Relaxed structures from a DFT study of the aqueous cleavage of the Zr-N bond of Zr(OH)3-NH2 (a cluster model of the oxidised surface of a nitride of Zr) by acid hydrolysis with H3O⁺; 3 further explicit waters, hydrolysis

They can include metastable forms and fragments. Learned potentials proposed many of the starting structures.

The reactants' complex (14 H, 1 N, 7 O and 1 Zr atoms, charge +1, singlet), relaxed in B3LYP-D4 in a continuum of water:
23
pbc="F F F"
O 2.226 -1.999 0.134
Zr 1.202 -0.357 -0.223
O 1.096 0.57 1.597
O 2.565 0.718 -1.169
N 0.503 -1.26 -2.314
O -0.716 -1.398 0.417
O -0.379 1.196 -0.924
O -1.028 2.176 1.483
O -2.7 0.02 1.419
H 2.09 -2.901 0.451
H 1.11 0.057 2.419
H 2.593 1.525 -1.7
H -0.088 -0.614 -2.846
H -0.023 -2.134 -2.233
H -1.079 -2.17 -0.044
H -1.495 -0.89 0.804
H 1.315 -1.465 -2.904
H -0.725 1.746 -0.173
H -0.102 1.813 -1.62
H -0.968 3.069 1.853
H -0.181 1.698 1.708
H -2.973 -0.28 2.3
H -2.243 0.881 1.566

The products' complex (14 H, 1 N, 7 O and 1 Zr atoms, charge +1, singlet), relaxed in B3LYP-D4 in a continuum of water:
23
pbc="F F F"
O 1.001 2.049 2.714
Zr -0.065 0.799 1.67
O 1.265 -0.747 1.611
O -1.643 0.639 2.915
N -0.637 0.95 -2.55
O -0.252 1.919 -0.031
O -1.428 -0.615 0.458
O -0.452 -1.763 -1.744
O 1.862 -2.28 -0.517
H 1.488 2.67 3.265
H 2.04 -0.711 2.193
H -1.634 1.049 3.792
H -1.56 1.199 -2.921
H 0.084 1.288 -3.196
H 0.163 2.794 -0.059
H -0.501 1.383 -1.591
H -0.566 -0.084 -2.45
H -1.96 -1.246 0.966
H -1.116 -1.094 -0.362
H 0.443 -2.033 -1.394
H -0.868 -2.563 -2.099
H 1.689 -1.701 0.276
H 2.646 -1.903 -0.944
